Relaxed structures: P63/mmc Hf(0001) on Pa-3 MgSe2(100)

15 cells of Hf(0001) on 3 of MgSe2(100), with [11-20] along [011]; the film is strained by −0.9% and −4.6% in the plane and +0.9% along its normal. The learned potential PET-MAD placed the film on the substrate, for up to three pairs of terminations. DFT then relaxed up to 6 Å on each side of the interface, with the rest of the substrate held and the rest of the film rigid, and the same atoms of each slab alone.

The interface (Hf75Mg36Se72), relaxed in r2SCAN+rVV10:
183
Lattice="6.4411 6.4411 0 -12.8822 6.4411 0 0 0 43.2" pbc="T T F"
Se -0.71 0.813 6.59
Se -2.513 4.031 6.585
Se 3.928 4.031 6.585
Se -7.151 7.255 6.59
Se -0.71 7.255 6.59
Se -2.513 10.472 6.585
Mg -0.119 3.251 7.516
Mg -9.545 6.468 7.516
Mg -3.104 6.468 7.516
Mg 3.337 6.468 7.516
Mg -6.56 9.692 7.516
Mg -0.119 9.692 7.516
Se -3.907 2.607 7.907
Se 2.534 2.607 7.907
Se -5.755 5.831 7.91
Se 0.686 5.831 7.91
Se -3.907 9.049 7.907
Se -5.755 12.272 7.91
Se -0.709 2.509 9.94
Se -8.953 5.727 9.942
Se -2.512 5.727 9.942
Se 3.929 5.727 9.942
Se -7.15 8.95 9.94
Se -0.709 8.95 9.94
Mg -3.256 3.2 10.533
Mg 3.185 3.2 10.533
Mg -12.848 6.424 10.536
Mg -6.407 6.424 10.536
Mg 0.034 6.424 10.536
Mg -3.256 9.642 10.533
Se -5.755 3.907 11.261
Se 0.686 3.907 11.261
Se -10.348 7.127 11.261
Se -3.907 7.127 11.261
Se 2.534 7.127 11.261
Se -5.755 10.348 11.261
Se -0.686 0.686 13.109
Se -2.534 3.907 13.109
Se 3.907 3.907 13.109
Se -7.127 7.127 13.109
Se -0.686 7.127 13.109
Se -2.534 10.348 13.109
Mg -6.441 3.221 13.795
Mg 0 3.22 13.795
Mg -9.662 6.441 13.795
Mg -3.221 6.441 13.795
Mg 3.221 6.441 13.795
Mg -6.441 9.662 13.795
Se -3.907 2.534 14.481
Se 2.534 2.534 14.481
Se -5.755 5.755 14.481
Se 0.686 5.755 14.481
Se -3.907 8.975 14.481
Se -5.755 12.196 14.481
Se -0.686 2.534 16.329
Se -8.976 5.755 16.329
Se -2.534 5.755 16.329
Se 3.907 5.755 16.329
Se -7.127 8.976 16.329
Se -0.686 8.976 16.329
Mg 0 0 17.015
Mg -3.22 3.22 17.015
Mg 3.22 3.22 17.015
Mg -6.441 6.441 17.015
Mg 0 6.441 17.015
Mg -3.22 9.662 17.015
Se -5.755 3.907 17.702
Se 0.686 3.907 17.702
Se -10.348 7.127 17.702
Se -3.907 7.127 17.702
Se 2.534 7.127 17.702
Se -5.755 10.348 17.702
Se 3.859 3.886 19.543
Se -6.986 7.249 19.529
Se -2.509 10.293 19.508
Se -0.677 7.054 19.602
Se -0.809 0.624 19.74
Se -2.571 3.897 19.689
Mg -0.067 3.213 20.11
Mg -9.547 6.369 20.144
Mg -3.199 6.561 20.133
Mg -6.326 9.772 20.167
Mg -0.02 9.604 20.3
Mg 3.149 6.263 20.611
Se 2.388 2.389 20.669
Se -5.555 5.729 20.843
Se -3.963 2.467 21.031
Se -3.825 9.072 21.121
Se -5.754 12.223 21.114
Se 0.504 5.651 21.154
Se -8.747 6.224 22.52
Se 3.73 4.954 22.944
Se -0.52 8.906 22.881
Mg -6.336 6.909 22.973
Mg -9.265 8.785 22.962
Mg -2.574 10.283 23.458
Mg -4.402 3.147 23.584
Mg -0.686 6.387 23.631
Mg -6.875 12.285 23.648
Se -2.752 4.924 24.377
Se 1.709 7.124 24.448
Se -7.085 8.909 24.413
Se -1.681 1.666 24.501
Se -3.748 7.979 24.454
Se 0.618 4.218 24.627
Se -4.707 11.178 24.632
Se -6.137 5.191 24.765
Se -10.796 7.908 24.756
Hf 3.516 5.205 25.708
Hf -0.257 8.91 25.778
Hf -1.462 3.713 26.402
Hf -2.39 6.756 26.448
Hf -5.623 7.498 26.358
Hf -8.658 8.391 26.523
Hf -3.404 9.725 26.538
Hf -6.513 10.624 26.507
Hf -4.49 4.487 26.65
Hf 0.496 6.055 26.602
Hf 2.722 8.158 26.604
Hf -0.717 0.624 26.656
Hf -7.829 5.332 26.722
Hf -10.686 6.266 26.728
Hf 1.537 3.034 26.765
Hf -4.269 6.436 28.906
Hf 0.817 7.792 28.942
Hf -2.087 8.522 28.924
Hf -5.233 9.339 28.922
Hf -8.324 10.278 28.855
Hf -0.436 2.478 29.006
Hf -6.41 4.219 29.015
Hf -1.294 5.512 28.999
Hf 3.839 6.78 29.028
Hf -7.309 7.23 29.002
Hf -3.333 3.372 29.119
Hf 1.672 4.775 29.12
Hf -9.461 4.989 29.146
Hf -10.277 8.037 29.127
Hf -6.059 12.294 29.131
Hf -0.799 0.727 31.609
Hf 1.348 2.874 31.609
Hf -1.658 3.733 31.609
Hf -4.664 4.592 31.609
Hf 3.495 5.021 31.609
Hf -7.67 5.45 31.609
Hf 0.489 5.88 31.609
Hf -10.676 6.309 31.609
Hf -2.517 6.739 31.609
Hf -5.523 7.597 31.609
Hf 2.636 8.027 31.609
Hf -8.529 8.456 31.609
Hf -0.37 8.886 31.609
Hf -3.376 9.745 31.609
Hf -6.382 10.603 31.609
Hf -0.435 2.503 34.187
Hf -3.441 3.362 34.187
Hf -6.447 4.221 34.187
Hf 1.712 4.65 34.187
Hf -9.453 5.08 34.187
Hf -1.294 5.509 34.187
Hf -4.3 6.368 34.187
Hf 3.858 6.797 34.187
Hf -7.306 7.227 34.187
Hf 0.853 7.656 34.187
Hf -10.312 8.086 34.187
Hf -2.153 8.515 34.187
Hf -5.159 9.374 34.187
Hf -8.165 10.233 34.187
Hf -6.018 12.38 34.187
Hf -0.829 0.74 36.643
Hf 1.318 2.888 36.643
Hf -1.688 3.746 36.643
Hf -4.694 4.605 36.643
Hf 3.465 5.034 36.643
Hf -7.7 5.464 36.643
Hf 0.459 5.893 36.643
Hf -10.705 6.323 36.643
Hf -2.547 6.752 36.643
Hf -5.553 7.611 36.643
Hf 2.606 8.04 36.643
Hf -8.558 8.47 36.643
Hf -0.4 8.899 36.643
Hf -3.405 9.758 36.643
Hf -6.411 10.617 36.643

The strained slab of P63/mmc Hf(0001) alone (Hf75), relaxed in r2SCAN+rVV10:
75
Lattice="6.4411 6.4411 0 -12.8822 6.4411 0 0 0 24" pbc="T T F"
Hf -0.774 0.77 6.984
Hf 1.373 2.917 6.984
Hf -1.633 3.776 6.984
Hf -4.639 4.635 6.984
Hf 3.52 5.064 6.984
Hf -7.644 5.493 6.984
Hf 0.514 5.923 6.984
Hf -10.65 6.352 6.984
Hf -2.491 6.782 6.984
Hf -5.497 7.64 6.984
Hf 2.661 8.07 6.984
Hf -8.503 8.499 6.984
Hf -0.345 8.929 6.984
Hf -3.35 9.787 6.984
Hf -6.356 10.646 6.984
Hf -0.378 2.522 9.383
Hf -3.384 3.381 9.383
Hf -6.39 4.239 9.383
Hf 1.769 4.669 9.383
Hf -9.396 5.098 9.383
Hf -1.237 5.528 9.383
Hf -4.243 6.386 9.383
Hf 3.916 6.816 9.383
Hf -7.249 7.245 9.383
Hf 0.91 7.675 9.383
Hf -10.255 8.104 9.383
Hf -2.096 8.534 9.383
Hf -5.102 9.392 9.383
Hf -8.108 10.251 9.383
Hf -5.961 12.398 9.383
Hf -0.737 0.738 11.997
Hf 1.41 2.885 11.997
Hf -1.596 3.744 11.997
Hf -4.602 4.603 11.997
Hf 3.557 5.032 11.997
Hf -7.608 5.462 11.997
Hf 0.551 5.891 11.997
Hf -10.614 6.32 11.997
Hf -2.455 6.75 11.997
Hf -5.461 7.609 11.997
Hf 2.698 8.038 11.997
Hf -8.467 8.467 11.997
Hf -0.308 8.897 11.997
Hf -3.314 9.756 11.997
Hf -6.32 10.615 11.997
Hf -0.374 2.514 14.575
Hf -3.38 3.373 14.575
Hf -6.385 4.232 14.575
Hf 1.773 4.662 14.575
Hf -9.391 5.091 14.575
Hf -1.232 5.52 14.575
Hf -4.238 6.379 14.575
Hf 3.92 6.809 14.575
Hf -7.244 7.238 14.575
Hf 0.915 7.667 14.575
Hf -10.25 8.097 14.575
Hf -2.091 8.526 14.575
Hf -5.097 9.385 14.575
Hf -8.103 10.244 14.575
Hf -5.956 12.391 14.575
Hf -0.767 0.752 17.031
Hf 1.38 2.899 17.031
Hf -1.626 3.757 17.031
Hf -4.632 4.616 17.031
Hf 3.527 5.046 17.031
Hf -7.638 5.475 17.031
Hf 0.521 5.904 17.031
Hf -10.643 6.334 17.031
Hf -2.485 6.763 17.031
Hf -5.491 7.622 17.031
Hf 2.668 8.052 17.031
Hf -8.496 8.481 17.031
Hf -0.338 8.91 17.031
Hf -3.344 9.769 17.031
Hf -6.349 10.628 17.031
